Relaxed structures: Ru(0001) on Ca-ended CaSnO3(010) (orthorhombic perovskite structure)

The metal film is strained to fit the substrate, and the learned potential PET-MAD placed it. DFT then relaxed the substrate's upper half and the film's two nearest planes, with the rest of the film rigid.

The strained film alone (40 Ru atoms), relaxed in r2SCAN+rVV10:
40
Lattice="5.4976 0 0 0 11.3406 0 0 0 34.0804" pbc="T T F"
Ru 3.587 3.434 22.145
Ru 0.776 3.483 22.138
Ru 2.935 8.02 22.135
Ru 5.332 1.133 22.161
Ru 2.54 1.152 22.165
Ru 2.094 5.638 22.174
Ru 4.771 5.681 22.158
Ru 0.277 7.97 22.152
Ru 1.433 10.226 22.154
Ru 4.192 10.213 22.16
Ru 1.185 0.418 24.215
Ru 3.938 0.416 24.204
Ru 2.234 2.709 24.212
Ru 4.996 2.696 24.212
Ru 0.653 4.948 24.213
Ru 3.425 4.931 24.22
Ru 1.69 7.233 24.211
Ru 4.417 7.249 24.213
Ru 0.079 9.486 24.213
Ru 2.817 9.494 24.215
Ru 2.504 1.165 26.351
Ru 5.253 1.165 26.351
Ru 0.855 3.433 26.351
Ru 3.603 3.433 26.351
Ru 1.954 5.701 26.351
Ru 4.703 5.701 26.351
Ru 0.305 7.969 26.351
Ru 3.054 7.969 26.351
Ru 1.404 10.237 26.351
Ru 4.153 10.237 26.351
Ru 1.221 0.409 28.479
Ru 3.97 0.409 28.479
Ru 2.321 2.677 28.479
Ru 5.069 2.677 28.479
Ru 0.671 4.945 28.479
Ru 3.42 4.945 28.479
Ru 1.771 7.213 28.479
Ru 4.52 7.213 28.479
Ru 0.122 9.482 28.479
Ru 2.87 9.482 28.479

The substrate's slab alone (16 Ca, 48 O and 16 Sn atoms), relaxed in r2SCAN+rVV10:
80
Lattice="5.4976 0 0 0 11.3406 0 0 0 34.0804" pbc="T T F"
O 1.73 1.109 5.5
O 1.015 3.944 5.5
O 1.73 6.779 5.5
O 1.015 9.614 5.5
Sn 0.097 0.029 5.933
Sn 2.649 2.864 5.933
Sn 0.097 5.699 5.933
Sn 2.649 8.534 5.933
O 4.324 1.606 6.255
O 3.92 4.441 6.255
O 4.324 7.276 6.255
O 3.92 10.112 6.255
Ca 2.863 0.289 7.794
Ca 5.381 3.124 7.794
Ca 2.863 5.959 7.794
Ca 5.381 8.794 7.794
O 2.163 2.62 7.878
O 0.584 5.455 7.878
O 2.163 8.29 7.878
O 0.584 11.125 7.878
O 4.397 1.672 9.361
O 3.848 4.507 9.361
O 4.397 7.342 9.361
O 3.848 10.178 9.361
Sn 2.748 2.826 9.84
Sn 5.497 5.661 9.84
Sn 2.748 8.496 9.84
Sn 5.497 11.331 9.84
O 1.653 1.143 10.271
O 1.094 3.978 10.271
O 1.653 6.813 10.271
O 1.094 9.649 10.271
O 4.925 0.218 11.799
Ca 0.078 2.528 11.799
O 3.321 3.053 11.799
Ca 2.671 5.364 11.799
O 4.925 5.888 11.799
Ca 0.078 8.199 11.799
O 3.321 8.723 11.799
Ca 2.671 11.034 11.799
O 1.665 1.136 13.341
O 1.083 3.971 13.341
O 1.665 6.806 13.341
O 1.083 9.641 13.341
Sn 2.748 2.834 13.77
Sn 0 5.669 13.77
Sn 2.748 8.504 13.77
Sn 0 11.339 13.77
O 4.414 1.696 14.192
O 3.832 4.531 14.192
O 4.414 7.366 14.192
O 3.832 10.201 14.192
Ca 2.823 0.309 15.729
O 2.182 2.611 15.737
Ca 5.423 3.144 15.729
O 0.567 5.447 15.737
Ca 2.823 5.979 15.729
O 2.182 8.282 15.737
Ca 5.423 8.814 15.729
O 0.567 11.117 15.737
O 4.45 1.726 17.289
O 3.796 4.561 17.289
O 4.45 7.396 17.289
O 3.796 10.231 17.289
Sn 2.732 2.818 17.718
Sn 0.016 5.653 17.718
Sn 2.732 8.488 17.718
Sn 0.016 11.323 17.718
O 1.716 1.08 18.106
O 1.033 3.915 18.106
O 1.716 6.751 18.106
O 1.033 9.586 18.106
Ca 5.373 2.473 19.487
Ca 2.873 5.308 19.487
Ca 5.373 8.143 19.487
Ca 2.873 10.978 19.487
O 5.021 0.227 19.669
O 3.225 3.062 19.669
O 5.021 5.897 19.669
O 3.225 8.732 19.669

The strained film alone (40 Ru atoms), relaxed in r2SCAN+rVV10:
40
Lattice="5.4976 0 0 0 11.3406 0 0 0 34.0804" pbc="T T F"
Ru 1.421 1.374 21.838
Ru 4.17 1.374 21.838
Ru 2.52 3.642 21.838
Ru 5.269 3.642 21.838
Ru 0.871 5.91 21.838
Ru 3.62 5.91 21.838
Ru 1.971 8.178 21.838
Ru 4.719 8.178 21.838
Ru 0.321 10.447 21.838
Ru 3.07 10.447 21.838
Ru 0.062 0.645 23.895
Ru 2.811 0.645 23.895
Ru 1.162 2.913 23.895
Ru 3.91 2.913 23.895
Ru 2.261 5.181 23.895
Ru 5.01 5.181 23.895
Ru 0.612 7.449 23.895
Ru 3.361 7.449 23.895
Ru 1.712 9.717 23.895
Ru 4.46 9.717 23.895
Ru 1.403 1.386 26.033
Ru 4.151 1.386 26.033
Ru 2.502 3.655 26.033
Ru 5.251 3.655 26.033
Ru 0.853 5.923 26.033
Ru 3.602 5.923 26.033
Ru 1.952 8.191 26.033
Ru 4.701 8.191 26.033
Ru 0.303 10.459 26.033
Ru 3.052 10.459 26.033
Ru 0.12 0.63 28.161
Ru 2.869 0.63 28.161
Ru 1.219 2.899 28.161
Ru 3.968 2.899 28.161
Ru 2.319 5.167 28.161
Ru 5.067 5.167 28.161
Ru 0.67 7.435 28.161
Ru 3.418 7.435 28.161
Ru 1.769 9.703 28.161
Ru 4.518 9.703 28.161
